Crystal record: Cs3K3As2 (R-3m)

Cs3K3As2 was modelled from Cs3Na3As2 (R-3m; itself a constructed crystal) by replacing Na by K.

We optimised the atoms and lattice with plane-wave r2SCAN in VASP, keeping the symmetry. For comparison we relaxed it with PBEsol (VASP) and the machine-learned potential SevenNet-l3i5.

Computing times, on virtual CPUs of a shared AMD EPYC server
Method | k-points | One run
r2SCAN (VASP) | 7×7×7 | not given
r2SCAN (GPAW) | 7×7×7 | 27 min on 8 CPUs
PBEsol (VASP) | 7×7×7 | not given
SCAN (VASP) | 7×7×7 | not given
r2SCAN-L (VASP) | 7×7×7 | not given
HSE06 (VASP) | 4×4×4 | not given
SevenNet-l3i5 | n/a | under 1 s on 1 CPU
One run is the wall time to compute the 8-atom cell from scratch, at fixed geometry with those k-points, plus any analysis of its bands, orbitals and charges, which differs between methods.

A machine-learned potential finds that this structure, once disturbed, distorts and gains at least 104 meV per atom.

The crystal is trigonal (R-3m). Its primitive cell in extended XYZ format, in Å:
8
Lattice="-7.1806 0 0 3.5903 -6.2186 0 3.5903 2.0729 9.2675" pbc="T T T"
K 0 -2.073 4.634
K 1.795 1.036 4.634
K -1.795 1.036 4.634
As 0 0 7.132
As 0 -4.146 2.135
Cs 0 0 0
Cs -3.59 -2.073 1.395
Cs 3.59 -2.073 7.873

Property | r2SCAN | PBEsol | SevenNet-l3i5
Formation energy (eV/atom) | −0.272 | −0.151 | −0.177
Volume per atom (Å³) | 51.73 | 49.92 | 50.60

It has no band gap in r2SCAN.

At 0 K, SevenNet-l3i5 finds it unstable, with imaginary vibration at the zone centre (down to 43i cm⁻¹).